Relaxed point defects in NiPt2P6 (Pbca)

Each is one defect in a periodic cell, named by the atoms that it adds and removes. Nearby atoms may have rearranged, and its site needn't be the most stable one. Unless it was free, the lattice is the bulk crystal's, which may come from another functional.

One Ni vacancy (Ni31P192Pt64, charge -2), relaxed in r2SCAN:
287
Lattice="0 11.294 -11.3001 0 -11.294 -11.3001 -16.9219 0 0" pbc="T T T"
P -2.052 -0.581 -21.966
P -16.359 -0.726 -20.371
P -10.592 -0.609 -20.385
P -5.016 -0.611 -20.394
P -14.819 2.208 -20.384
P -9.043 2.157 -20.427
Pt -5.66 -2.812 -19.772
Pt -14.144 -0.018 -19.773
Ni -8.459 -0.001 -19.777
Pt -2.789 0.01 -19.765
Pt -11.258 2.809 -19.782
Ni -16.915 -2.844 -19.734
P -13.488 -2.214 -19.162
P -2.116 -2.217 -19.161
P -11.902 0.61 -19.162
P -6.33 0.606 -19.17
P -13.498 3.428 -19.163
P -7.875 -2.159 -19.125
P -0.573 0.66 -19.116
P -9.039 -4.983 -17.602
P -16.338 -2.155 -17.598
P -10.585 -2.218 -17.557
P -5.021 -2.207 -17.567
P -14.798 0.604 -17.551
P -3.432 0.618 -17.562
P -9.038 0.664 -17.604
P -10.588 3.427 -17.56
P -5.021 3.439 -17.567
P -16.341 3.495 -17.59
Pt -14.127 -2.818 -16.957
Ni -8.459 -2.824 -16.95
Pt -11.249 0.009 -16.957
Pt -14.129 2.828 -16.952
Ni -8.46 2.823 -16.95
Pt -2.79 -2.828 -16.94
Ni -16.92 0 -16.932
Pt -5.667 -0.007 -16.944
Pt -2.789 2.819 -16.939
Pt -5.668 5.64 -16.943
P -2.124 -6.25 -16.341
P -0.576 -3.488 -16.296
P -11.895 -3.439 -16.333
P -6.332 -3.428 -16.344
P -7.88 -0.664 -16.299
P -13.484 -0.616 -16.333
P -2.122 -0.604 -16.338
P -11.896 2.207 -16.334
P -6.332 2.219 -16.343
P -0.574 2.161 -16.291
P -13.488 5.03 -16.336
P -7.88 4.983 -16.299
P -2.121 5.044 -16.34
P -16.344 -6.301 -14.787
P -9.041 -3.488 -14.777
P -16.343 -0.662 -14.771
P -9.037 2.159 -14.777
P -16.343 4.982 -14.778
P -9.039 7.807 -14.776
P -10.592 -6.256 -14.731
P -5.027 -6.258 -14.74
P -14.798 -3.428 -14.734
P -3.435 -3.434 -14.74
P -10.587 -0.607 -14.733
P -5.024 -0.611 -14.741
P -14.797 2.217 -14.73
P -3.431 2.213 -14.737
P -10.586 5.04 -14.734
P -5.02 5.036 -14.74
Pt -5.675 -8.458 -14.121
Pt -14.134 -5.653 -14.131
Ni -8.465 -5.647 -14.126
Pt -2.794 -5.634 -14.12
Pt -11.253 -2.834 -14.129
Pt -5.671 -2.812 -14.12
Ni 0 -2.817 -14.125
Pt -14.129 -0.008 -14.128
Ni -8.46 0.001 -14.125
Pt -2.792 0.009 -14.116
Ni -16.919 2.826 -14.118
Pt -11.249 2.813 -14.131
Pt -5.666 2.835 -14.119
Pt -14.126 5.636 -14.132
Ni -8.457 5.648 -14.125
Pt -2.788 5.661 -14.118
Ni -16.917 8.441 -14.139
Pt -11.253 8.46 -14.129
P -13.503 -7.861 -13.506
P -2.121 -7.855 -13.519
P -7.888 -7.808 -13.473
P -11.9 -5.035 -13.508
P -6.339 -5.038 -13.517
P -0.579 -4.976 -13.477
P -13.488 -2.211 -13.509
P -7.883 -2.159 -13.473
P -2.124 -2.214 -13.516
P -11.895 0.613 -13.509
P -6.333 0.609 -13.517
P -0.578 0.666 -13.467
P -13.484 3.436 -13.509
P -2.121 3.435 -13.514
P -7.879 3.489 -13.474
P -11.894 6.259 -13.508
P -6.329 6.258 -13.517
P -0.572 6.315 -13.468
P -13.491 9.08 -13.508
P -9.046 -10.632 -11.95
P -9.047 -4.985 -11.951
P -16.345 -2.156 -11.951
P -9.039 0.664 -11.952
P -9.034 6.313 -11.952
P -16.304 9.128 -11.996
P -3.39 -10.68 -11.903
P -10.599 -7.872 -11.904
P -5.035 -7.853 -11.92
P -16.372 -7.818 -11.928
P -14.804 -5.046 -11.91
P -3.442 -5.025 -11.918
P -10.59 -2.221 -11.907
P -5.028 -2.207 -11.916
P -14.797 0.602 -11.908
P -3.434 0.619 -11.915
P -10.583 3.427 -11.908
P -5.021 3.442 -11.916
P -16.34 3.483 -11.949
P -14.791 6.239 -11.908
P -3.424 6.272 -11.914
P -10.586 9.075 -11.907
P -5.007 9.094 -11.915
Pt -14.152 -8.478 -11.306
Ni -8.467 -8.473 -11.298
Pt -2.795 -8.45 -11.294
Pt -5.677 -5.653 -11.295
Pt -11.26 -5.643 -11.306
Ni -0.006 -5.635 -11.302
Pt -14.132 -2.82 -11.308
Ni -8.464 -2.823 -11.3
Pt -2.794 -2.825 -11.293
Pt -11.252 0.007 -11.306
Pt -5.67 -0.006 -11.294
Ni 0 0 -11.3
Pt -14.128 2.826 -11.307
Ni -8.458 2.824 -11.3
Pt -2.789 2.82 -11.292
Ni -16.915 5.635 -11.298
Pt -5.662 5.643 -11.294
Pt -11.244 5.653 -11.305
Pt -14.126 8.45 -11.305
Ni -8.454 8.474 -11.302
Pt -2.769 8.479 -11.294
Pt -5.658 11.291 -11.297
P -11.915 -9.094 -10.685
P -6.335 -9.074 -10.693
P -13.497 -6.272 -10.686
P -2.13 -6.239 -10.692
P -0.582 -3.483 -10.651
P -11.901 -3.442 -10.684
P -6.338 -3.427 -10.692
P -13.487 -0.619 -10.685
P -2.124 -0.602 -10.692
P -11.894 2.207 -10.684
P -6.332 2.221 -10.693
P -13.48 5.025 -10.682
P -2.117 5.046 -10.69
P -0.549 7.818 -10.671
P -11.887 7.853 -10.68
P -6.323 7.872 -10.695
P -13.532 10.679 -10.698
P -0.617 -9.128 -10.604
P -7.887 -6.313 -10.648
P -7.882 -0.664 -10.648
P -0.576 2.156 -10.649
P -7.875 4.985 -10.649
P -7.876 10.632 -10.65
P -3.431 -9.081 -9.092
P -16.349 -6.315 -9.132
P -10.593 -6.258 -9.083
P -5.027 -6.259 -9.092
P -9.043 -3.489 -9.126
P -14.801 -3.435 -9.085
P -3.437 -3.435 -9.091
P -16.344 -0.666 -9.132
P -10.588 -0.609 -9.083
P -5.026 -0.613 -9.091
P -14.798 2.214 -9.084
P -9.039 2.159 -9.127
P -3.433 2.211 -9.091
P -16.343 4.976 -9.123
P -10.583 5.038 -9.083
P -5.021 5.035 -9.091
P -9.034 7.808 -9.127
P -14.8 7.855 -9.081
P -3.419 7.861 -9.094
Pt -5.668 -8.459 -8.47
Ni -0.004 -8.441 -8.461
Pt -14.133 -5.66 -8.482
Ni -8.464 -5.648 -8.475
Pt -2.795 -5.636 -8.468
Pt -11.256 -2.835 -8.481
Pt -5.673 -2.813 -8.469
Ni -0.003 -2.826 -8.482
Pt -14.13 -0.009 -8.484
Ni -8.461 -0.001 -8.475
Pt -2.793 0.009 -8.472
Pt -11.251 2.812 -8.479
Pt -5.669 2.834 -8.471
Ni 0 2.817 -8.475
Pt -14.127 5.634 -8.48
Ni -8.457 5.647 -8.474
Pt -2.788 5.653 -8.469
Pt -11.247 8.458 -8.479
P -2.122 -7.859 -7.864
P -11.901 -5.036 -7.859
P -6.336 -5.04 -7.866
P -13.491 -2.213 -7.863
P -2.125 -2.217 -7.87
P -11.898 0.611 -7.859
P -6.335 0.608 -7.867
P -13.486 3.434 -7.86
P -2.123 3.428 -7.866
P -11.895 6.258 -7.859
P -6.33 6.256 -7.869
P -7.882 -7.807 -7.824
P -0.578 -4.982 -7.822
P -7.884 -2.159 -7.823
P -0.579 0.662 -7.829
P -7.881 3.488 -7.823
P -0.577 6.301 -7.813
P -14.801 -5.044 -6.259
P -9.041 -4.983 -6.301
P -3.433 -5.03 -6.264
P -16.347 -2.161 -6.309
P -10.59 -2.219 -6.257
P -5.026 -2.207 -6.266
P -14.8 0.604 -6.262
P -3.437 0.617 -6.267
P -9.041 0.664 -6.301
P -10.59 3.428 -6.256
P -5.026 3.439 -6.266
P -16.346 3.488 -6.304
P -14.798 6.25 -6.259
P -3.432 6.264 -6.267
Pt -11.253 -5.64 -5.657
Pt -14.132 -2.819 -5.661
Pt -11.255 0.007 -5.656
Ni -0.002 0.001 -5.668
Pt -14.131 2.828 -5.66
Pt -11.253 5.655 -5.655
Ni 0 -5.647 -5.65
Ni -8.462 -2.823 -5.65
Pt -2.792 -2.828 -5.648
Pt -5.673 -0.008 -5.643
Ni -8.463 2.824 -5.65
Pt -2.795 2.818 -5.643
Pt -5.669 5.64 -5.644
Ni 0 5.647 -5.65
P -0.581 -3.495 -5.01
P -11.9 -3.439 -5.033
P -6.334 -3.427 -5.04
P -7.884 -0.664 -4.996
P -13.49 -0.617 -5.038
P -2.123 -0.604 -5.049
P -11.901 2.208 -5.032
P -6.336 2.218 -5.043
P -0.583 2.155 -5.002
P -13.489 5.03 -5.033
P -7.882 4.983 -4.998
P -16.348 -0.66 -3.484
P -9.047 2.159 -3.475
P -14.8 -3.434 -3.436
P -3.424 -3.428 -3.437
P -10.592 -0.606 -3.43
P -5.02 -0.61 -3.438
P -14.806 2.216 -3.439
P -3.434 2.214 -3.438
Ni -0.006 2.844 -2.866
Pt -5.664 -2.809 -2.818
Pt -14.133 -0.01 -2.835
Ni -8.463 0.001 -2.823
Pt -2.777 0.017 -2.828
Pt -11.261 2.812 -2.828
P -7.878 -2.157 -2.174
P -2.103 -2.208 -2.216
P -11.906 0.611 -2.206
P -6.33 0.609 -2.215
P -0.563 0.726 -2.229
P -14.87 0.581 -0.634
Pt -11.264 0.003 -0.003
